Relaxed structures from a DFT study of Ag substituting for Al at the Σ5 (310)[001] symmetric tilt grain boundary in CsCl-type NiAl

They can include metastable forms and reference structures, such as a clean host or a free molecule. Learned potentials proposed many of the starting structures, and made any amorphous part.

A slab (1 Ag, 83 Al and 84 Ni atoms, net moment 1.6 μB), relaxed in r2SCAN with the first 24 atoms held:
168
Lattice="8.5913 0 0 0 9.056 0 0 0 38.56" pbc="T T F"
Al 1.433 8.987 15.665
Al 4.297 8.987 15.665
Al 7.16 8.987 15.665
Al 1.433 2.622 16.239
Al 4.297 2.622 16.239
Al 7.16 2.622 16.239
Ni 0.001 7.125 16.329
Ni 2.865 7.125 16.329
Ni 5.728 7.125 16.329
Ni 0.001 0.925 17.533
Ni 2.865 0.925 17.533
Ni 5.728 0.925 17.533
Al 1.433 5.325 17.505
Al 4.297 5.325 17.505
Al 7.16 5.325 17.505
Ni 0.001 7.131 18.692
Ni 2.865 7.131 18.692
Ni 5.728 7.131 18.692
Al 1.433 2.632 18.786
Al 4.297 2.632 18.786
Al 7.16 2.632 18.786
Al 1.433 8.985 19.389
Al 4.297 8.985 19.389
Al 7.16 8.985 19.389
Ag 1.434 8.978 6.243
Al 4.267 8.837 6.513
Al 7.192 8.836 6.514
Ni 0.006 4.556 6.637
Ni 2.861 4.557 6.637
Ni 5.729 4.565 6.636
Al 4.303 2.715 7.246
Al 7.156 2.715 7.247
Al 1.434 2.701 7.254
Ni 2.892 7.111 7.437
Ni 8.568 7.111 7.437
Ni 5.729 7.152 7.392
Ni 5.729 0.87 8.134
Ni 2.906 0.893 8.196
Ni 8.552 0.893 8.197
Al 1.434 5.364 8.328
Al 4.301 5.374 8.327
Al 7.158 5.375 8.327
Al 1.434 8.094 9.12
Ni 2.873 3.501 9.2
Ni 5.729 3.511 9.211
Ni 8.586 3.5 9.199
Al 4.309 8.076 9.175
Al 7.151 8.076 9.175
Al 1.434 1.704 10.028
Al 4.306 1.697 10.031
Al 7.153 1.697 10.031
Ni 0.005 6.285 10.136
Ni 2.862 6.285 10.136
Ni 5.729 6.281 10.152
Al 1.434 4.437 10.978
Al 4.296 4.44 10.985
Al 7.163 4.44 10.984
Ni 0.008 8.963 10.973
Ni 2.86 8.963 10.973
Ni 5.729 8.955 11.01
Ni 0.002 2.606 11.85
Ni 2.866 2.606 11.85
Ni 5.73 2.602 11.852
Al 1.434 7.185 11.928
Al 4.292 7.181 11.934
Al 7.166 7.181 11.934
Al 1.433 0.804 12.772
Al 4.29 0.804 12.777
Al 7.167 0.804 12.776
Ni 0.005 5.357 12.789
Ni 2.862 5.357 12.789
Ni 5.729 5.356 12.795
Al 1.434 3.542 13.665
Al 4.296 3.543 13.666
Al 7.162 3.543 13.666
Ni 0.004 8.096 13.779
Ni 2.863 8.096 13.779
Ni 5.729 8.097 13.773
Ni 0.003 1.693 14.533
Ni 2.864 1.693 14.533
Ni 5.729 1.693 14.531
Al 1.433 6.259 14.602
Al 4.296 6.259 14.602
Al 7.162 6.259 14.602
Ni 0.002 4.487 15.508
Ni 2.864 4.487 15.509
Ni 5.729 4.488 15.505
Ni 0.002 4.506 19.498
Ni 2.865 4.507 19.499
Ni 5.729 4.506 19.5
Al 1.433 6.27 20.427
Al 4.297 6.27 20.427
Al 7.161 6.27 20.427
Ni 0.001 1.699 20.488
Ni 2.865 1.698 20.488
Ni 5.729 1.698 20.487
Al 1.433 3.563 21.345
Al 4.297 3.563 21.346
Al 7.161 3.563 21.346
Ni 0.002 8.091 21.275
Ni 2.865 8.091 21.275
Ni 5.729 8.09 21.275
Ni 0.002 5.371 22.235
Ni 2.865 5.371 22.235
Ni 5.729 5.371 22.235
Al 1.433 0.814 22.254
Al 4.297 0.814 22.254
Al 7.161 0.814 22.254
Ni 0.002 2.644 23.149
Ni 2.866 2.644 23.149
Ni 5.73 2.644 23.148
Al 1.434 7.18 23.131
Al 4.298 7.18 23.13
Al 7.162 7.18 23.13
Al 1.434 4.463 24.048
Al 4.298 4.463 24.048
Al 7.162 4.463 24.048
Ni 0.003 8.975 24.059
Ni 2.866 8.975 24.059
Ni 5.73 8.975 24.059
Al 1.435 1.743 24.945
Al 4.299 1.743 24.945
Al 7.162 1.743 24.945
Ni 0.003 6.264 24.961
Ni 2.867 6.264 24.961
Ni 5.73 6.265 24.961
Ni 0.003 3.556 25.85
Ni 2.867 3.556 25.85
Ni 5.731 3.556 25.851
Al 1.435 8.071 25.861
Al 4.299 8.072 25.861
Al 7.163 8.072 25.861
Ni 0.003 0.859 26.746
Ni 2.867 0.859 26.746
Ni 5.731 0.859 26.746
Al 1.435 5.347 26.796
Al 4.299 5.347 26.796
Al 7.163 5.347 26.796
Al 1.436 2.677 27.666
Al 4.299 2.677 27.666
Al 7.163 2.677 27.666
Ni 0.004 7.142 27.661
Ni 2.867 7.142 27.661
Ni 5.731 7.142 27.661
Al 1.436 8.982 28.519
Al 4.299 8.982 28.519
Al 7.163 8.982 28.519
Ni 0.004 4.466 28.676
Ni 2.868 4.466 28.676
Ni 5.731 4.466 28.676
Ni 0.004 1.723 29.397
Ni 2.867 1.724 29.397
Ni 5.731 1.724 29.397
Al 1.436 6.288 29.569
Al 4.299 6.288 29.569
Al 7.163 6.288 29.569
Ni 0.004 8.128 30.229
Ni 2.867 8.128 30.229
Ni 5.731 8.128 30.229
Al 1.436 3.506 30.442
Al 4.3 3.506 30.442
Al 7.163 3.506 30.442
Al 1.436 0.706 31.291
Al 4.3 0.706 31.291
Al 7.164 0.706 31.291
Ni 0.004 2.456 32.028
Ni 2.868 2.456 32.028
Ni 5.732 2.456 32.028

A slab (1 Ag, 83 Al and 84 Ni atoms, net moment 2 μB), relaxed in r2SCAN with the first 24 atoms held:
168
Lattice="8.5913 0 0 0 9.056 0 0 0 38.56" pbc="T T F"
Al 1.433 8.987 15.665
Al 4.297 8.987 15.665
Al 7.16 8.987 15.665
Al 1.433 2.622 16.239
Al 4.297 2.622 16.239
Al 7.16 2.622 16.239
Ni 0.001 7.125 16.329
Ni 2.865 7.125 16.329
Ni 5.728 7.125 16.329
Ni 0.001 0.925 17.533
Ni 2.865 0.925 17.533
Ni 5.728 0.925 17.533
Al 1.433 5.325 17.505
Al 4.297 5.325 17.505
Al 7.16 5.325 17.505
Ni 0.001 7.131 18.692
Ni 2.865 7.131 18.692
Ni 5.728 7.131 18.692
Al 1.433 2.632 18.786
Al 4.297 2.632 18.786
Al 7.16 2.632 18.786
Al 1.433 8.985 19.389
Al 4.297 8.985 19.389
Al 7.16 8.985 19.389
Al 4.317 8.833 6.493
Al 7.144 8.832 6.493
Al 1.434 8.899 6.543
Ni 3.062 4.711 6.604
Ni 8.397 4.712 6.603
Ni 5.73 4.582 6.651
Ag 1.434 2.648 6.995
Al 4.287 2.726 7.25
Al 7.173 2.726 7.25
Ni 5.73 7.131 7.391
Ni 2.871 7.166 7.397
Ni 8.589 7.166 7.398
Ni 5.73 0.89 8.138
Ni 2.953 0.828 8.184
Ni 8.507 0.828 8.186
Al 1.434 5.343 8.241
Al 4.319 5.397 8.379
Al 7.141 5.397 8.379
Ni 2.875 3.522 9.186
Ni 5.729 3.505 9.207
Ni 8.585 3.521 9.185
Al 1.435 8.077 9.165
Al 4.311 8.078 9.177
Al 7.149 8.078 9.177
Al 1.435 1.699 9.99
Al 4.305 1.702 10.037
Al 7.155 1.702 10.037
Ni 0.021 6.277 10.135
Ni 2.847 6.277 10.135
Ni 5.73 6.292 10.179
Al 1.434 4.434 10.963
Al 4.29 4.432 10.983
Al 7.17 4.432 10.983
Ni 0.006 8.967 10.989
Ni 2.862 8.966 10.989
Ni 5.73 8.953 11.02
Ni 0.014 2.601 11.841
Ni 2.854 2.6 11.841
Ni 5.73 2.603 11.852
Al 1.434 7.182 11.933
Al 4.284 7.179 11.938
Al 7.175 7.179 11.938
Al 1.433 0.805 12.774
Al 4.292 0.808 12.78
Al 7.166 0.808 12.78
Ni 0.008 5.35 12.79
Ni 2.859 5.35 12.79
Ni 5.729 5.354 12.793
Al 1.434 3.539 13.663
Al 4.295 3.541 13.663
Al 7.164 3.541 13.663
Ni 0.004 8.097 13.779
Ni 2.863 8.097 13.779
Ni 5.729 8.095 13.774
Ni 0.004 1.692 14.537
Ni 2.863 1.692 14.537
Ni 5.729 1.695 14.531
Al 1.433 6.257 14.604
Al 4.296 6.258 14.602
Al 7.162 6.258 14.602
Ni 0.001 4.485 15.504
Ni 2.865 4.485 15.504
Ni 5.729 4.487 15.503
Ni 0.001 4.507 19.498
Ni 2.865 4.507 19.498
Ni 5.729 4.507 19.499
Al 1.433 6.27 20.427
Al 4.297 6.27 20.427
Al 7.161 6.27 20.427
Ni 0.001 1.698 20.487
Ni 2.865 1.698 20.488
Ni 5.729 1.698 20.488
Al 1.433 3.563 21.345
Al 4.297 3.563 21.346
Al 7.161 3.563 21.346
Ni 0.002 8.091 21.275
Ni 2.865 8.091 21.275
Ni 5.729 8.09 21.275
Ni 0.002 5.371 22.235
Ni 2.865 5.371 22.235
Ni 5.729 5.371 22.235
Al 1.433 0.814 22.254
Al 4.297 0.814 22.254
Al 7.161 0.814 22.254
Ni 0.003 2.644 23.149
Ni 2.866 2.644 23.149
Ni 5.73 2.644 23.149
Al 1.434 7.18 23.131
Al 4.298 7.18 23.131
Al 7.162 7.18 23.13
Al 1.434 4.463 24.048
Al 4.298 4.463 24.048
Al 7.162 4.463 24.048
Ni 0.003 8.975 24.059
Ni 2.866 8.975 24.059
Ni 5.73 8.975 24.059
Al 1.435 1.743 24.945
Al 4.298 1.743 24.945
Al 7.162 1.743 24.945
Ni 0.003 6.265 24.961
Ni 2.866 6.265 24.961
Ni 5.73 6.265 24.961
Ni 0.003 3.556 25.851
Ni 2.867 3.556 25.851
Ni 5.731 3.556 25.851
Al 1.435 8.072 25.861
Al 4.299 8.072 25.861
Al 7.163 8.072 25.861
Ni 0.003 0.859 26.746
Ni 2.867 0.859 26.746
Ni 5.731 0.859 26.746
Al 1.435 5.347 26.796
Al 4.299 5.347 26.796
Al 7.163 5.347 26.796
Al 1.436 2.677 27.666
Al 4.3 2.677 27.666
Al 7.163 2.677 27.666
Ni 0.004 7.143 27.661
Ni 2.867 7.143 27.661
Ni 5.731 7.143 27.661
Al 1.436 8.982 28.52
Al 4.299 8.982 28.52
Al 7.163 8.982 28.52
Ni 0.004 4.466 28.676
Ni 2.868 4.466 28.676
Ni 5.731 4.466 28.676
Ni 0.004 1.724 29.398
Ni 2.867 1.724 29.398
Ni 5.731 1.724 29.398
Al 1.436 6.288 29.569
Al 4.299 6.288 29.569
Al 7.163 6.288 29.569
Ni 0.004 8.128 30.229
Ni 2.867 8.128 30.229
Ni 5.731 8.128 30.229
Al 1.436 3.506 30.442
Al 4.3 3.506 30.442
Al 7.163 3.506 30.442
Al 1.436 0.706 31.291
Al 4.3 0.706 31.291
Al 7.164 0.706 31.291
Ni 0.004 2.457 32.028
Ni 2.868 2.457 32.028
Ni 5.732 2.457 32.028

A slab (1 Ag, 83 Al and 84 Ni atoms, net moment 1.5 μB), relaxed in r2SCAN with the first 24 atoms held:
168
Lattice="8.5913 0 0 0 9.056 0 0 0 38.56" pbc="T T F"
Al 1.433 8.987 15.665
Al 4.297 8.987 15.665
Al 7.16 8.987 15.665
Al 1.433 2.622 16.239
Al 4.297 2.622 16.239
Al 7.16 2.622 16.239
Ni 0.001 7.125 16.329
Ni 2.865 7.125 16.329
Ni 5.728 7.125 16.329
Ni 0.001 0.925 17.533
Ni 2.865 0.925 17.533
Ni 5.728 0.925 17.533
Al 1.433 5.325 17.505
Al 4.297 5.325 17.505
Al 7.16 5.325 17.505
Ni 0.001 7.131 18.692
Ni 2.865 7.131 18.692
Ni 5.728 7.131 18.692
Al 1.433 2.632 18.786
Al 4.297 2.632 18.786
Al 7.16 2.632 18.786
Al 1.433 8.985 19.389
Al 4.297 8.985 19.389
Al 7.16 8.985 19.389
Al 1.434 8.825 6.5
Al 4.298 8.825 6.5
Al 7.162 8.825 6.5
Ni 0.001 4.574 6.643
Ni 2.865 4.574 6.643
Ni 5.729 4.575 6.643
Al 1.434 2.725 7.248
Al 4.298 2.725 7.248
Al 7.161 2.725 7.248
Ni 0.002 7.136 7.399
Ni 2.866 7.136 7.399
Ni 5.73 7.136 7.399
Ni 0.002 0.877 8.125
Ni 2.866 0.877 8.125
Ni 5.73 0.877 8.125
Al 1.434 5.374 8.338
Al 4.298 5.374 8.339
Al 7.161 5.374 8.339
Ni 0.002 3.506 9.208
Ni 2.866 3.506 9.208
Ni 5.73 3.506 9.209
Al 1.434 8.079 9.167
Al 4.298 8.079 9.167
Al 7.162 8.079 9.167
Al 1.434 1.692 10.019
Al 4.298 1.692 10.019
Al 7.162 1.692 10.019
Ni 0.002 6.283 10.15
Ni 2.865 6.283 10.15
Ni 5.729 6.283 10.15
Al 1.434 4.436 10.986
Al 4.298 4.436 10.986
Al 7.161 4.436 10.986
Ni 0.002 8.957 10.995
Ni 2.866 8.957 10.995
Ni 5.73 8.957 10.995
Ni 0.002 2.599 11.844
Ni 2.866 2.599 11.844
Ni 5.73 2.598 11.845
Al 1.434 7.179 11.937
Al 4.297 7.179 11.937
Al 7.161 7.179 11.937
Al 1.433 0.805 12.777
Al 4.297 0.805 12.777
Al 7.161 0.805 12.777
Ni 0.002 5.354 12.795
Ni 2.865 5.354 12.795
Ni 5.729 5.354 12.795
Al 1.434 3.539 13.663
Al 4.297 3.539 13.663
Al 7.161 3.539 13.663
Ni 0.002 8.096 13.777
Ni 2.866 8.096 13.777
Ni 5.729 8.096 13.777
Ni 0.001 1.692 14.533
Ni 2.866 1.692 14.533
Ni 5.729 1.693 14.532
Al 1.433 6.258 14.605
Al 4.297 6.258 14.604
Al 7.161 6.258 14.605
Ni 0.002 4.485 15.504
Ni 2.865 4.485 15.504
Ni 5.729 4.486 15.504
Ni 0.002 4.506 19.497
Ni 2.866 4.506 19.497
Ni 5.729 4.507 19.501
Al 1.433 6.27 20.425
Al 4.297 6.271 20.426
Al 7.161 6.271 20.426
Ni 0.001 1.696 20.487
Ni 2.865 1.696 20.487
Ni 5.729 1.699 20.492
Al 1.433 3.562 21.345
Al 4.296 3.562 21.346
Al 7.162 3.562 21.345
Ni 0.002 8.09 21.275
Ni 2.865 8.09 21.275
Ni 5.729 8.092 21.276
Ni 0.004 5.372 22.232
Ni 2.864 5.372 22.232
Ni 5.729 5.374 22.231
Al 1.433 0.814 22.256
Al 4.295 0.813 22.257
Al 7.162 0.813 22.257
Ni 5.73 2.643 23.148
Al 1.434 7.181 23.129
Al 4.295 7.181 23.131
Al 7.164 7.181 23.131
Ni 0.004 2.646 23.152
Ni 2.863 2.646 23.152
Al 1.434 4.465 24.049
Al 4.295 4.467 24.041
Al 7.164 4.467 24.041
Ni 0.007 8.971 24.064
Ni 2.861 8.971 24.064
Ni 5.73 8.971 24.065
Al 4.29 1.739 24.943
Al 7.17 1.739 24.943
Al 1.434 1.744 24.951
Ni 0.011 6.266 24.963
Ni 2.857 6.266 24.964
Ni 5.729 6.268 24.954
Ni 5.73 3.554 25.82
Ni 0.002 3.566 25.85
Ni 2.866 3.565 25.85
Al 1.434 8.069 25.875
Al 4.293 8.066 25.869
Al 7.167 8.066 25.869
Ni 5.73 0.857 26.728
Ni 0.015 0.85 26.757
Ni 2.854 0.849 26.757
Al 1.435 5.349 26.823
Al 4.309 5.357 26.78
Al 7.151 5.357 26.78
Al 4.313 2.669 27.641
Al 7.147 2.669 27.641
Al 1.435 2.677 27.665
Ni 5.731 7.144 27.679
Ni 2.874 7.154 27.669
Ni 8.586 7.153 27.67
Al 4.311 9.003 28.51
Al 7.15 9.003 28.51
Ni 2.954 4.416 28.602
Ni 8.505 4.416 28.602
Al 1.434 8.964 28.571
Ni 5.73 4.48 28.672
Ni 5.73 1.746 29.39
Ni 2.88 1.751 29.395
Ni 8.58 1.751 29.395
Al 4.286 6.293 29.577
Al 7.175 6.293 29.579
Ag 1.434 6.178 29.824
Ni 5.73 8.154 30.239
Ni 2.971 8.213 30.262
Ni 8.487 8.213 30.264
Al 4.302 3.529 30.441
Al 7.158 3.528 30.442
Al 1.434 3.55 30.393
Al 1.435 0.735 31.269
Al 4.32 0.776 31.314
Al 7.139 0.777 31.315
Ni 0.039 2.506 32.017
Ni 2.831 2.507 32.017
Ni 5.729 2.529 32.053

A slab (84 Al and 84 Ni atoms, net moment 1.6 μB), relaxed in r2SCAN with the first 24 atoms held:
168
Lattice="8.5913 0 0 0 9.056 0 0 0 38.56" pbc="T T F"
Al 1.433 8.987 15.665
Al 4.297 8.987 15.665
Al 7.16 8.987 15.665
Al 1.433 2.622 16.239
Al 4.297 2.622 16.239
Al 7.16 2.622 16.239
Ni 0.001 7.125 16.329
Ni 2.865 7.125 16.329
Ni 5.728 7.125 16.329
Ni 0.001 0.925 17.533
Ni 2.865 0.925 17.533
Ni 5.728 0.925 17.533
Al 1.433 5.325 17.505
Al 4.297 5.325 17.505
Al 7.16 5.325 17.505
Ni 0.001 7.131 18.692
Ni 2.865 7.131 18.692
Ni 5.728 7.131 18.692
Al 1.433 2.632 18.786
Al 4.297 2.632 18.786
Al 7.16 2.632 18.786
Al 1.433 8.985 19.389
Al 4.297 8.985 19.389
Al 7.16 8.985 19.389
Al 1.434 8.825 6.5
Al 4.298 8.825 6.5
Al 7.162 8.825 6.5
Ni 0.002 4.575 6.644
Ni 2.865 4.575 6.644
Ni 5.729 4.575 6.644
Al 1.434 2.725 7.248
Al 4.297 2.725 7.248
Al 7.161 2.725 7.248
Ni 0.002 7.135 7.4
Ni 2.866 7.135 7.4
Ni 5.73 7.136 7.4
Ni 0.002 0.877 8.125
Ni 2.866 0.877 8.125
Ni 5.73 0.877 8.126
Al 1.434 5.374 8.34
Al 4.298 5.374 8.34
Al 7.161 5.374 8.34
Ni 0.002 3.506 9.209
Ni 2.866 3.506 9.209
Ni 5.73 3.506 9.208
Al 1.434 8.079 9.168
Al 4.298 8.079 9.168
Al 7.162 8.079 9.168
Al 1.434 1.692 10.019
Al 4.298 1.692 10.019
Al 7.162 1.692 10.019
Ni 0.002 6.283 10.15
Ni 2.866 6.283 10.15
Ni 5.729 6.284 10.151
Al 1.434 4.436 10.986
Al 4.298 4.436 10.986
Al 7.161 4.436 10.986
Ni 0.002 8.957 10.996
Ni 2.866 8.957 10.996
Ni 5.73 8.957 10.996
Ni 0.002 2.599 11.845
Ni 2.866 2.599 11.845
Ni 5.73 2.598 11.845
Al 1.434 7.179 11.937
Al 4.297 7.179 11.937
Al 7.161 7.179 11.937
Al 1.433 0.805 12.777
Al 4.297 0.805 12.777
Al 7.161 0.805 12.777
Ni 0.002 5.354 12.795
Ni 2.865 5.354 12.795
Ni 5.729 5.354 12.795
Al 1.434 3.539 13.664
Al 4.298 3.539 13.663
Al 7.161 3.539 13.663
Ni 0.002 8.096 13.777
Ni 2.866 8.096 13.777
Ni 5.729 8.096 13.777
Ni 0.001 1.693 14.533
Ni 2.865 1.693 14.533
Ni 5.729 1.693 14.532
Al 1.433 6.258 14.605
Al 4.297 6.258 14.605
Al 7.161 6.258 14.605
Ni 0.001 4.486 15.504
Ni 2.865 4.486 15.504
Ni 5.729 4.486 15.504
Ni 0.002 4.506 19.499
Ni 2.865 4.506 19.499
Ni 5.729 4.507 19.499
Al 1.433 6.27 20.427
Al 4.297 6.27 20.427
Al 7.161 6.27 20.427
Ni 0.001 1.698 20.488
Ni 2.865 1.698 20.488
Ni 5.729 1.698 20.488
Al 1.434 3.563 21.345
Al 4.297 3.563 21.346
Al 7.161 3.563 21.346
Ni 0.002 8.091 21.275
Ni 2.865 8.091 21.275
Ni 5.729 8.09 21.275
Ni 0.002 5.371 22.235
Ni 2.866 5.371 22.235
Ni 5.73 5.371 22.235
Al 1.433 0.814 22.254
Al 4.297 0.814 22.254
Al 7.161 0.814 22.254
Ni 0.003 2.644 23.149
Ni 2.866 2.644 23.149
Ni 5.73 2.644 23.149
Al 1.434 7.18 23.131
Al 4.298 7.18 23.131
Al 7.162 7.18 23.131
Al 1.434 4.463 24.048
Al 4.298 4.463 24.048
Al 7.162 4.463 24.048
Ni 0.003 8.975 24.059
Ni 2.866 8.975 24.059
Ni 5.73 8.975 24.059
Al 1.435 1.743 24.945
Al 4.299 1.743 24.945
Al 7.162 1.743 24.945
Ni 0.003 6.265 24.961
Ni 2.867 6.265 24.961
Ni 5.73 6.265 24.961
Ni 0.003 3.556 25.851
Ni 2.867 3.556 25.851
Ni 5.731 3.556 25.851
Al 1.435 8.072 25.861
Al 4.299 8.072 25.861
Al 7.163 8.072 25.861
Ni 0.003 0.859 26.746
Ni 2.867 0.859 26.746
Ni 5.731 0.859 26.746
Al 1.435 5.347 26.796
Al 4.299 5.347 26.796
Al 7.163 5.347 26.796
Al 1.436 2.677 27.666
Al 4.3 2.677 27.666
Al 7.163 2.677 27.666
Ni 0.004 7.143 27.661
Ni 2.868 7.143 27.661
Ni 5.731 7.143 27.661
Al 1.436 8.982 28.52
Al 4.3 8.982 28.52
Al 7.163 8.982 28.52
Ni 0.004 4.466 28.676
Ni 2.868 4.466 28.676
Ni 5.732 4.466 28.676
Ni 0.004 1.724 29.398
Ni 2.868 1.724 29.398
Ni 5.731 1.724 29.398
Al 1.436 6.288 29.569
Al 4.3 6.288 29.569
Al 7.163 6.288 29.569
Ni 0.004 8.128 30.229
Ni 2.868 8.128 30.229
Ni 5.731 8.128 30.229
Al 1.436 3.506 30.442
Al 4.3 3.506 30.442
Al 7.163 3.506 30.442
Al 1.436 0.706 31.291
Al 4.3 0.706 31.291
Al 7.164 0.706 31.291
Ni 0.004 2.457 32.029
Ni 2.868 2.457 32.029
Ni 5.732 2.457 32.029
